Relaxed point defects in Sr2Ta2O7 (Cmcm)

Each is one defect in a periodic cell, named by the atoms that it adds and removes. Nearby atoms may have rearranged, and its site needn't be the most stable one. Unless it was free, the lattice is the bulk crystal's, which may come from another functional.

Na in place of one Sr atom (NaO56Sr15Ta16, charge +1), loosely relaxed in r2SCAN:
88
Lattice="-7.9156 0 5.7017 -7.9156 0 -5.7017 -5.9367 -13.6581 0" pbc="T T T"
O -11.874 -9.537 -4.355
Ta -13.874 -9.307 -4.276
Sr -9.882 -5.756 -4.251
Ta -7.917 -1.492 -4.275
Sr -11.93 -12.172 -4.161
Ta -9.885 -9.241 -4.216
O -9.899 -1.29 -4.086
O -13.843 -7.986 -2.962
O -10.027 -13.635 -2.851
O -9.975 -10.94 -2.884
O -9.953 -7.932 -2.9
O -13.746 -13.628 -2.842
O -13.753 -10.91 -2.844
O -7.836 -5.601 -2.822
O -11.952 -5.51 -2.846
O -7.786 -2.677 -2.779
O -11.967 -2.477 -2.697
O -7.896 -12.36 -1.567
O -15.87 -12.279 -1.626
Sr -7.868 -7.803 -1.573
O -9.89 -4.044 -1.599
Sr -15.834 -7.845 -1.485
Sr -11.923 -7.732 -1.469
Ta -9.895 -12.157 -1.403
Ta -13.857 -12.136 -1.385
Ta -3.959 -4.42 -1.434
Ta -11.875 -4.291 -1.443
Ta -7.91 -4.349 -1.439
Sr -13.923 -1.456 -1.386
Sr -9.839 -1.476 -1.43
Sr -5.974 -1.433 -1.417
O -5.925 -4.096 -1.259
O -13.854 -4.04 -1.309
O -11.878 -12.355 -1.249
Ta -17.788 -12.231 -1.185
O -15.863 -5.652 -0.101
O -3.902 -5.71 -0.093
O -11.809 -5.599 -0.117
O -7.993 -5.64 -0.105
O -17.675 -10.852 0.036
O -9.743 -10.904 0.022
O -13.86 -8.054 0.044
O -6.027 -8.069 0.035
O -9.853 -7.926 0.003
O -3.815 -2.824 0.022
O -15.931 -2.733 -0.013
O -11.758 -2.717 0.026
O -8.025 -2.712 -0.02
O -11.653 -0.009 0.011
O -8.128 -0.004 -0.01
O -3.781 -0.049 -0.024
O -0.14 -0.029 0.004
O -6.011 -10.973 0.09
O -14.001 -10.94 0.079
O -17.741 -8.02 0.089
Ta -9.898 -9.244 1.244
O -5.927 -1.322 1.207
Na -12.094 -12.096 1.258
O -11.817 -9.641 1.338
Sr -13.837 -5.829 1.329
Sr -5.96 -5.826 1.314
Ta -3.963 -1.529 1.331
O -13.834 -1.256 1.26
Sr -7.85 -12.235 1.388
Ta -13.814 -9.305 1.431
Ta -7.898 -1.474 1.429
Sr -9.892 -5.768 1.471
Ta -11.863 -1.536 1.504
Sr -15.752 -12.172 1.551
O -7.963 -9.645 1.601
O -15.814 -9.516 1.636
O -9.898 -1.284 1.656
O -10.175 -12.107 2.492
O -10.064 -13.576 2.844
O -9.943 -8.144 2.766
O -13.739 -7.995 2.75
O -13.701 -13.645 2.878
O -13.744 -10.909 2.863
O -11.919 -5.651 2.886
O -7.863 -5.634 2.888
O -7.826 -2.687 2.906
O -11.986 -2.707 2.966
O -9.896 -4.105 4.14
Ta -13.807 -12.151 4.279
Sr -11.858 -7.884 4.336
Ta -7.911 -4.368 4.257
Sr -9.847 -1.463 4.27
O -11.84 -12.371 4.619

Na in place of one Sr atom (NaO56Sr15Ta16, charge +3, atomic moments summing to 1.7 μB), loosely relaxed in r2SCAN:
88
Lattice="-7.9156 0 5.7017 -7.9156 0 -5.7017 -5.9367 -13.6581 0" pbc="T T T"
Sr -11.905 -12.123 -4.286
O -11.857 -9.553 -4.273
Ta -13.845 -9.261 -4.284
Sr -9.603 -5.685 -4.263
Ta -7.899 -1.513 -4.283
O -9.883 -1.291 -4.286
O -12.198 -5.613 -3.453
O -13.815 -13.642 -2.869
O -13.844 -10.916 -2.898
O -9.888 -10.945 -2.905
O -13.832 -8.01 -2.899
O -9.911 -7.926 -2.924
O -7.737 -5.636 -2.773
O -11.86 -2.724 -2.821
O -7.882 -2.698 -2.807
O -9.918 -4.204 -1.718
Ta -17.803 -12.101 -1.466
O -13.82 -4.042 -1.513
Sr -13.915 -1.402 -1.477
Sr -9.827 -1.419 -1.488
O -15.836 -12.394 -1.434
O -7.918 -12.392 -1.437
O -11.858 -12.343 -1.44
Ta -13.847 -12.15 -1.438
Ta -9.888 -12.107 -1.408
Sr -11.872 -8.127 -1.392
Sr -15.824 -7.796 -1.408
Sr -7.893 -7.794 -1.419
Ta -7.884 -4.37 -1.404
Sr -6.001 -1.399 -1.391
Ta -11.86 -4.133 -1.322
O -5.895 -4.047 -1.334
O -11.865 -5.743 -0.376
O -15.657 -5.625 -0.061
O -8.03 -5.63 -0.078
O -15.807 -2.685 -0.071
O -8.032 -2.714 -0.074
O -21.732 -13.632 0.004
O -17.81 -10.938 0.028
O -13.857 -10.945 0.036
O -5.917 -10.9 0.013
O -11.754 -2.827 -0.005
O -3.946 -2.736 -0.041
O -11.894 -0.063 -0.034
O -7.887 -0.006 -0.021
O -3.979 -0.021 -0.019
O -9.879 -10.945 0.05
O -13.835 -8.035 0.064
O -9.891 -8.021 0.057
O -5.884 -7.978 0.062
O -17.849 -7.916 0.079
O -4.283 -5.55 0.983
Sr -11.893 -12.199 1.415
Sr -7.878 -12.184 1.414
Sr -15.793 -12.129 1.414
O -11.859 -9.578 1.42
O -7.893 -9.556 1.394
O -15.852 -9.532 1.408
Ta -13.855 -9.309 1.417
Ta -9.869 -9.283 1.414
Ta -17.807 -9.21 1.424
Sr -13.727 -5.905 1.431
Sr -9.961 -5.884 1.43
Ta -7.932 -1.522 1.419
Ta -3.96 -1.462 1.417
O -13.81 -1.366 1.409
O -5.956 -1.358 1.416
Ta -11.858 -1.32 1.407
O -9.903 -1.224 1.411
Na -6.478 -6.104 1.452
O -13.857 -10.953 2.786
O -9.871 -10.936 2.782
O -13.84 -8.049 2.783
O -9.878 -8.032 2.781
O -11.753 -2.837 2.816
O -3.979 -0.006 2.829
O -8.04 -5.638 2.948
O -8.036 -2.722 2.901
O -11.894 -0.066 2.855
O -7.89 -0.01 2.853
O -11.863 -5.759 3.249
Ta -11.857 -4.119 4.147
Sr -11.866 -8.16 4.222
O -11.856 -12.344 4.262
Ta -13.845 -12.148 4.269
Ta -7.892 -4.368 4.267
Sr -9.826 -1.412 4.319
O -9.926 -4.201 4.568

Na in place of one Sr atom (NaO56Sr15Ta16, charge +2, atomic moments summing to 0.8 μB), loosely relaxed in r2SCAN:
88
Lattice="-7.9156 0 5.7017 -7.9156 0 -5.7017 -5.9367 -13.6581 0" pbc="T T T"
O -9.887 -1.285 -4.466
Sr -9.684 -5.8 -4.373
Sr -11.911 -12.123 -4.299
Ta -13.84 -9.231 -4.308
Ta -7.905 -1.516 -4.279
O -11.859 -9.554 -4.086
O -9.773 -11.036 -2.984
O -11.775 -5.567 -3.017
O -13.971 -10.962 -2.943
O -13.951 -8.035 -2.905
O -9.776 -8.023 -2.93
O -11.748 -2.742 -2.862
O -8.05 -0.017 -2.853
O -7.888 -5.632 -2.754
O -7.993 -2.732 -2.835
O -11.748 -0.047 -2.835
O -11.864 -12.389 -1.664
Sr -11.885 -7.935 -1.56
O -13.848 -4.029 -1.621
Ta -17.804 -12.111 -1.494
Ta -13.851 -12.148 -1.467
O -5.886 -4.08 -1.506
Sr -13.917 -1.392 -1.486
Sr -9.835 -1.436 -1.48
Ta -9.895 -12.142 -1.44
Ta -7.914 -4.374 -1.379
O -9.922 -4.104 -1.379
Sr -6.013 -1.398 -1.397
O -15.842 -12.375 -1.252
O -7.916 -12.373 -1.251
Sr -15.819 -7.821 -1.341
Sr -7.878 -7.816 -1.308
Ta -11.919 -4.145 -1.324
O -11.943 -5.63 -0.214
O -17.972 -10.884 -0.061
O -15.625 -5.616 -0.052
O -15.718 -2.671 -0.083
O -11.986 -2.686 -0.09
O -7.86 -2.694 -0.084
O -4.041 -2.703 -0.106
O -21.6 -13.628 0.004
O -17.98 -13.624 0.047
O -13.707 -13.647 -0.005
O -10.044 -13.644 0.013
O -13.712 -10.935 -0.006
O -10.04 -10.915 -0.032
O -5.776 -10.893 -0.03
O -10.008 -7.997 0.036
O -7.946 -5.632 -0.035
O -17.926 -7.955 0.069
O -13.733 -8.017 0.064
O -5.773 -7.969 0.054
O -7.9 -9.553 1.143
O -15.837 -9.574 1.173
O -9.911 -1.259 1.18
Sr -15.78 -12.17 1.369
Sr -11.889 -12.201 1.394
Sr -7.877 -12.194 1.377
Ta -17.803 -9.266 1.401
Ta -13.85 -9.311 1.382
Ta -9.87 -9.288 1.364
Sr -9.946 -5.879 1.403
O -4.307 -5.302 1.429
Ta -7.931 -1.517 1.417
Ta -3.957 -1.485 1.411
Ta -11.87 -1.338 1.389
Na -6.423 -6.067 1.525
Sr -13.779 -5.902 1.55
O -11.861 -9.585 1.622
O -13.821 -1.331 1.634
O -5.95 -1.334 1.582
O -9.747 -10.973 2.725
O -11.637 -2.911 2.723
O -13.972 -10.976 2.758
O -13.94 -8.076 2.776
O -9.785 -8.071 2.756
O -8.128 -2.738 2.875
O -11.712 -0.143 2.917
O -8.054 -0.034 2.852
O -8.08 -5.638 2.967
O -11.805 -5.792 3.268
O -11.862 -12.368 4.035
Sr -11.859 -8.255 4.117
Ta -11.846 -4.127 4.111
Ta -13.846 -12.142 4.254
Ta -7.902 -4.367 4.271
Sr -9.818 -1.409 4.323
O -9.934 -4.188 4.64
